Relaxed surfaces of CaOF (C2/m)

Miller indices refer to the conventional cell with roughly a = 6.4 Å, b = 3.9 Å, c = 6.3 Å, beta = 97.8°. A slab's termination, or an adsorbate's site, needn't be the most stable one. Unless it was free, the lattice is the bulk crystal's, which may come from another functional.

A (001) slab (6 Ca, 6 F and 6 O atoms), relaxed in r2SCAN+rVV10:
18
Lattice="3.7401 0 0 1.6903 3.3364 0 0 0 32.0399" pbc="T T F"
F 4.495 2.761 7.492
Ca 0.934 0.574 8.286
O 2.804 1.723 9.29
O 1.901 1.168 10.337
Ca 3.779 2.322 11.34
F 0.221 0.135 12.118
F 3.756 2.308 13.711
Ca 0.199 0.122 14.492
O 2.073 1.274 15.49
O 1.179 0.724 16.55
Ca 3.053 1.876 17.548
F 4.927 3.027 18.329
F 3.032 1.863 19.922
Ca 4.903 3.013 20.699
O 1.352 0.83 21.702
O 0.448 0.275 22.75
Ca 2.319 1.425 23.754
F 4.188 2.573 24.548

A (11-1) slab (10 Ca, 10 F and 10 O atoms), relaxed in r2SCAN+rVV10:
30
Lattice="3.7401 0 0 0.9643 6.8438 0 0 0 28.8455" pbc="T T F"
F 0.77 1.884 7.52
O 3.606 5.198 7.853
Ca 2.64 3.072 8.244
Ca 1.726 6.584 8.525
O 0.72 4.492 8.865
F 2.648 0.923 9.253
F 2.429 3.284 10.525
O 1.55 6.606 10.92
Ca 4.303 4.488 11.243
Ca 2.456 1.15 11.551
O 2.44 5.874 11.866
F 0.589 2.345 12.263
F 4.122 4.703 13.558
O 2.272 1.169 13.951
Ca 2.256 5.893 14.273
Ca 0.406 2.561 14.573
O 3.166 0.442 14.895
F 2.28 3.751 15.287
F 2.073 6.109 16.582
O 3.962 2.58 16.98
Ca 2.981 0.461 17.295
Ca 2.099 3.966 17.602
O 1.112 1.848 17.925
F 3.972 5.17 18.321
F 2.789 0.687 19.592
O 1.942 3.962 19.98
Ca 0.936 1.87 20.32
Ca 3.762 5.382 20.602
O 2.796 3.256 20.993
F 1.891 6.57 21.326
